Relaxed crystal structures

Gd2CuSb4 (P-4m2), relaxed in r2SCAN+rVV10:
{"group": "P-4m2", "cell": {"a": 4.318, "c": 9.49}, "sites": [["Gd", "2g", 0, 0.5, 0.2364], ["Cu", "1a", 0, 0, 0], ["Sb", "1c", 0.5, 0.5, 0.5], ["Sb", "1d", 0, 0, 0.5], ["Sb", "2g", 0, 0.5, 0.8601]]}

La2ZnSb4 (P-4m2), relaxed in PBE:
{"group": "P-4m2", "cell": {"a": 4.46, "c": 10.196}, "sites": [["La", "2g", 0, 0.5, 0.247], ["Zn", "1a", 0, 0, 0], ["Sb", "1c", 0.5, 0.5, 0.5], ["Sb", "1d", 0, 0, 0.5], ["Sb", "2g", 0, 0.5, 0.8501]]}

La2CdSb4 (P-4m2), relaxed in r2SCAN+rVV10:
{"group": "P-4m2", "cell": {"a": 4.374, "c": 11.053}, "sites": [["La", "2g", 0, 0.5, 0.2612], ["Cd", "1a", 0, 0, 0], ["Sb", "1c", 0.5, 0.5, 0.5], ["Sb", "1d", 0, 0, 0.5], ["Sb", "2g", 0, 0.5, 0.8351]]}

NaLa2Sb4 (P-4m2), relaxed in PBE:
{"group": "P-4m2", "cell": {"a": 4.377, "c": 12.186}, "sites": [["La", "2g", 0, 0.5, 0.2822], ["Na", "1a", 0, 0, 0], ["Sb", "1c", 0.5, 0.5, 0.5], ["Sb", "1d", 0, 0, 0.5], ["Sb", "2g", 0, 0.5, 0.8021]]}

Ba2SnSb4 (P-4m2), relaxed in PBE:
{"group": "P-4m2", "cell": {"a": 4.528, "c": 12.396}, "sites": [["Ba", "2g", 0, 0.5, 0.273], ["Sn", "1a", 0, 0, 0], ["Sb", "1c", 0.5, 0.5, 0.5], ["Sb", "1d", 0, 0, 0.5], ["Sb", "2g", 0, 0.5, 0.8553]]}

La2SnSb4 (P-4m2), relaxed in r2SCAN+rVV10:
{"group": "P-4m2", "cell": {"a": 4.386, "c": 11.514}, "sites": [["La", "2g", 0, 0.5, 0.2805], ["Sn", "1a", 0, 0, 0], ["Sb", "1c", 0.5, 0.5, 0.5], ["Sb", "1d", 0, 0, 0.5], ["Sb", "2g", 0, 0.5, 0.8202]]}

Ac2MgSb4 (P-4m2), relaxed in r2SCAN+rVV10:
{"group": "P-4m2", "cell": {"a": 4.418, "c": 11.745}, "sites": [["Ac", "2g", 0, 0.5, 0.2648], ["Mg", "1a", 0, 0, 0], ["Sb", "1c", 0.5, 0.5, 0.5], ["Sb", "1d", 0, 0, 0.5], ["Sb", "2g", 0, 0.5, 0.8454]]}

Ac2PbSb4 (P-4m2), relaxed in r2SCAN+rVV10:
{"group": "P-4m2", "cell": {"a": 4.463, "c": 12.253}, "sites": [["Ac", "2g", 0, 0.5, 0.2809], ["Pb", "1a", 0, 0, 0], ["Sb", "1c", 0.5, 0.5, 0.5], ["Sb", "1d", 0, 0, 0.5], ["Sb", "2g", 0, 0.5, 0.8213]]}

Ac2TlSb4 (P-4m2), relaxed in r2SCAN+rVV10:
{"group": "P-4m2", "cell": {"a": 4.518, "c": 11.465}, "sites": [["Ac", "2g", 0, 0.5, 0.2718], ["Tl", "1a", 0, 0, 0], ["Sb", "1c", 0.5, 0.5, 0.5], ["Sb", "1d", 0, 0, 0.5], ["Sb", "2g", 0, 0.5, 0.8301]]}

CaAc2Sb4 (P-4m2), relaxed in PBE:
{"group": "P-4m2", "cell": {"a": 4.431, "c": 12.793}, "sites": [["Ac", "2g", 0, 0.5, 0.2835], ["Ca", "1a", 0, 0, 0], ["Sb", "1c", 0.5, 0.5, 0.5], ["Sb", "1d", 0, 0, 0.5], ["Sb", "2g", 0, 0.5, 0.8236]]}

La2PbSb4 (P-4m2), relaxed in r2SCAN+rVV10:
{"group": "P-4m2", "cell": {"a": 4.378, "c": 11.841}, "sites": [["La", "2g", 0, 0.5, 0.2827], ["Pb", "1a", 0, 0, 0], ["Sb", "1c", 0.5, 0.5, 0.5], ["Sb", "1d", 0, 0, 0.5], ["Sb", "2g", 0, 0.5, 0.8125]]}

Ac2PbBiSb3 (P-4m2), relaxed in r2SCAN+rVV10:
{"group": "P-4m2", "cell": {"a": 4.5, "c": 12.27}, "sites": [["Ac", "2g", 0, 0.5, 0.277], ["Pb", "1a", 0, 0, 0], ["Bi", "1c", 0.5, 0.5, 0.5], ["Sb", "1d", 0, 0, 0.5], ["Sb", "2g", 0, 0.5, 0.8208]]}

Ac2MgSb4 (Pccm), relaxed in r2SCAN+rVV10:
{"group": "Pccm", "cell": {"a": 11.489, "b": 6.292, "c": 6.327}, "sites": [["Ac", "4q", 0.2607, 0.7471, 0], ["Mg", "2e", 0, 0, 0.25], ["Sb", "2f", 0.5, 0, 0.25], ["Sb", "2h", 0.5, 0.5, 0.25], ["Sb", "4q", 0.1528, 0.2487, 0]]}

Ac2MgSb4 (Pm), relaxed in r2SCAN+rVV10:
{"group": "Pm", "cell": {"a": 4.433, "b": 4.426, "c": 11.715, "beta": 90.64}, "sites": [["Ac", "1b", 0, 0.5, 0.265], ["Ac", "1a", 0.487, 0, 0.7376], ["Mg", "1a", -0.0069, 0, 0.0012], ["Sb", "1b", 0.519, 0.5, 0.4999], ["Sb", "1a", 0.9671, 0, 0.5026], ["Sb", "1b", -0.0106, 0.5, 0.8466], ["Sb", "1a", 0.4976, 0, 0.1558]]}

Ac2MgSb4 (I-4m2), relaxed in r2SCAN+rVV10:
{"group": "I-4m2", "cell": {"a": 4.416, "c": 23.495}, "sites": [["Ac", "4f", 0, 0.5, 0.1337], ["Mg", "2a", 0, 0, 0], ["Sb", "4e", 0, 0, 0.2496], ["Sb", "4f", 0, 0.5, 0.9227]]}
